Relaxed surfaces of Pt5Ni2Pd3 (P4/mmm)

Miller indices refer to the conventional cell with roughly a = 2.7 Å, c = 19.1 Å. A slab's termination, or an adsorbate's site, needn't be the most stable one. Unless it was free, the lattice is the bulk crystal's, which may come from another functional.

A (001) slab (2 Ni, 3 Pd and 5 Pt atoms, net moment 4.6 μB), relaxed in r2SCAN with the first 4 atoms held:
10
Lattice="2.7444 0 0 0 2.7444 0 0 0 31.3258" pbc="T T F"
Pt 0 0 13.167
Ni 1.372 1.372 14.887
Pt 0 0 16.654
Ni 1.372 1.372 18.421
Pd 1.372 1.372 7.186
Pd 0 0 9.137
Pt 1.372 1.372 11.125
Pt 0 0 20.143
Pt 1.372 1.372 22.178
Pd 0 0 24.143

A (105) slab (10 Ni, 15 Pd and 25 Pt atoms, net moment 24.7 μB), relaxed in r2SCAN:
50
Lattice="2.7444 0 0 0 23.4604 0 0 0 23.5562" pbc="T T F"
Pd 0 7.635 7.212
Pd 1.372 10.101 7.242
Ni 1.372 0.621 7.335
Pt 0 2.862 7.272
Pt 1.372 5.246 7.263
Pd 0 12.584 7.271
Pt 1.372 14.985 7.402
Pt 0 21.861 7.41
Pt 0 17.38 7.485
Ni 1.372 19.556 7.47
Pt 0 1.262 9.469
Pd 0 6.121 9.532
Pd 1.372 8.513 9.484
Pd 0 10.924 9.497
Ni 1.372 22.483 9.498
Pt 1.372 3.713 9.571
Pt 1.372 13.328 9.603
Ni 1.372 17.982 9.598
Pt 0 20.229 9.603
Pt 0 15.76 9.749
Pt 0 23.094 11.611
Pd 0 9.302 11.739
Ni 1.372 20.885 11.725
Pt 1.372 2.104 11.775
Pd 0 4.528 11.817
Pd 1.372 6.915 11.778
Pt 1.372 11.725 11.781
Ni 1.372 16.405 11.832
Pt 0 18.645 11.778
Pt 0 14.196 11.945
Pt 0 21.529 13.807
Pt 1.372 0.501 13.954
Pd 0 7.708 14.024
Pt 1.372 10.116 13.986
Pt 0 17.061 13.954
Ni 1.372 19.307 13.958
Pd 0 2.905 14.059
Pd 1.372 5.316 14.072
Pt 0 12.567 14.087
Ni 1.372 14.807 14.059
Pt 0 15.429 16.146
Ni 1.372 17.734 16.086
Pt 0 19.91 16.071
Ni 1.372 13.208 16.221
Pt 1.372 22.305 16.154
Pd 0 1.246 16.286
Pd 1.372 3.728 16.315
Pd 0 6.194 16.344
Pt 1.372 8.583 16.293
Pt 0 10.968 16.284

A (103) slab (10 Ni, 15 Pd and 25 Pt atoms, net moment 23.7 μB), relaxed in r2SCAN with the first 20 atoms held:
50
Lattice="2.7444 0 0 0 20.7336 0 0 0 27.7009" pbc="T T F"
Pd 1.372 4.918 11.62
Pt 0 15.285 11.62
Pd 0 2.553 12.092
Ni 1.372 13.118 12.177
Pt 1.372 0.173 12.557
Pt 0 10.994 12.754
Pt 0 18.486 13.005
Pt 1.372 8.573 13.201
Ni 1.372 16.362 13.581
Pd 0 6.193 13.667
Pd 1.372 3.828 14.139
Pt 0 14.195 14.139
Pd 0 1.463 14.61
Ni 1.372 12.028 14.696
Pt 1.372 19.817 15.076
Pt 0 9.904 15.272
Pt 0 17.396 15.523
Pt 1.372 7.483 15.72
Ni 1.372 15.272 16.1
Pd 0 5.103 16.185
Ni 1.372 15.034 7.414
Pt 0 12.949 7.74
Pt 1.372 10.649 8.181
Pd 0 8.325 8.587
Ni 1.372 18.432 8.756
Pd 1.372 5.967 9.083
Pt 0 16.34 9.091
Pd 0 3.613 9.542
Ni 1.372 14.134 9.668
Pt 1.372 1.312 10.014
Pt 0 11.997 10.296
Pt 0 19.716 10.418
Pt 1.372 9.592 10.703
Ni 1.372 17.505 11.042
Pd 0 7.25 11.135
Pt 0 13.101 16.609
Pd 1.372 2.76 16.668
Pd 0 0.419 17.134
Ni 1.372 10.898 17.244
Pt 1.372 18.784 17.564
Pt 0 8.74 17.801
Pt 0 16.338 17.97
Pt 1.372 6.417 18.252
Ni 1.372 14.188 18.613
Pd 0 4.1 18.74
Pt 0 12.062 19.072
Pd 1.372 1.718 19.184
Pd 0 20.071 19.672
Pt 1.372 17.778 20.1
Pt 0 15.476 20.442
